Relaxed structures: Fm-3m BaTe(100) on I4/mmm SrO2(001)

1 cell of BaTe(100) on 2 of SrO2(001), with [01-1] along [110]; the film is strained by +0.6% and +0.6% in the plane and +0.1% along its normal. The learned potential PET-MAD placed the film on the substrate, for up to three pairs of terminations. DFT then relaxed up to 6 Å on each side of the interface, with the rest of the substrate held and the rest of the film rigid, and the same atoms of each slab alone.

The interface (6 Ba, 24 O, 12 Sr and 6 Te atoms), relaxed in r2SCAN+rVV10:
48
Lattice="3.5317 3.5317 0 -3.5317 3.5317 0 0 0 51.84" pbc="T T F"
O -0.004 3.525 6.645
O -0.004 7.056 6.645
Sr -1.77 5.291 7.444
Sr 1.762 5.291 7.444
O -0.003 3.525 8.153
O -0.003 7.057 8.153
O 1.756 1.771 9.997
O 1.756 5.303 9.997
Sr -0.005 3.532 10.748
Sr 3.527 3.532 10.748
O -1.766 1.766 11.489
O 1.766 1.766 11.489
O 0 0 13.311
O 0 3.532 13.311
Sr -1.766 1.766 14.06
Sr 1.766 1.766 14.06
O 0 0 14.809
O 0 3.532 14.809
O -1.766 1.766 16.631
O 1.766 1.766 16.631
Sr 0 0 17.38
Sr 0 3.532 17.38
O -1.766 1.766 18.129
O 1.766 1.766 18.129
O 0 0 19.951
O 0 3.532 19.951
Sr -1.764 1.764 20.675
Sr -1.765 5.296 20.706
O -3.529 3.528 21.439
O 0.001 3.53 21.439
O 1.763 1.769 23.148
O -1.763 1.765 23.441
Sr -3.528 3.53 24.008
Sr 0.002 3.532 24.005
O -1.764 5.297 24.663
O -1.758 1.761 24.943
Ba -1.731 1.742 27.7
Te -1.727 5.271 27.687
Te -1.725 1.739 31.178
Ba -1.725 5.271 31.181
Ba -1.722 1.738 34.685
Te -1.722 5.27 34.685
Te -1.722 1.738 38.2
Ba -1.722 5.27 38.2
Ba -1.718 1.741 41.717
Te -1.72 5.274 41.695
Ba -1.72 5.272 45.11
Te -1.719 1.742 45.189

The strained slab of Fm-3m BaTe(100) alone (6 Ba and 6 Te atoms), relaxed in r2SCAN+rVV10:
12
Lattice="3.5317 3.5317 0 -3.5317 3.5317 0 0 0 30.72" pbc="T T F"
Te -1.713 5.271 6.614
Ba -1.714 1.737 6.693
Te -1.715 1.738 10.107
Ba -1.716 5.268 10.085
Ba -1.716 1.735 13.602
Te -1.716 5.267 13.602
Te -1.716 1.735 17.116
Ba -1.716 5.267 17.116
Ba -1.712 1.738 20.634
Te -1.713 5.271 20.612
Ba -1.714 5.269 24.026
Te -1.712 1.739 24.106
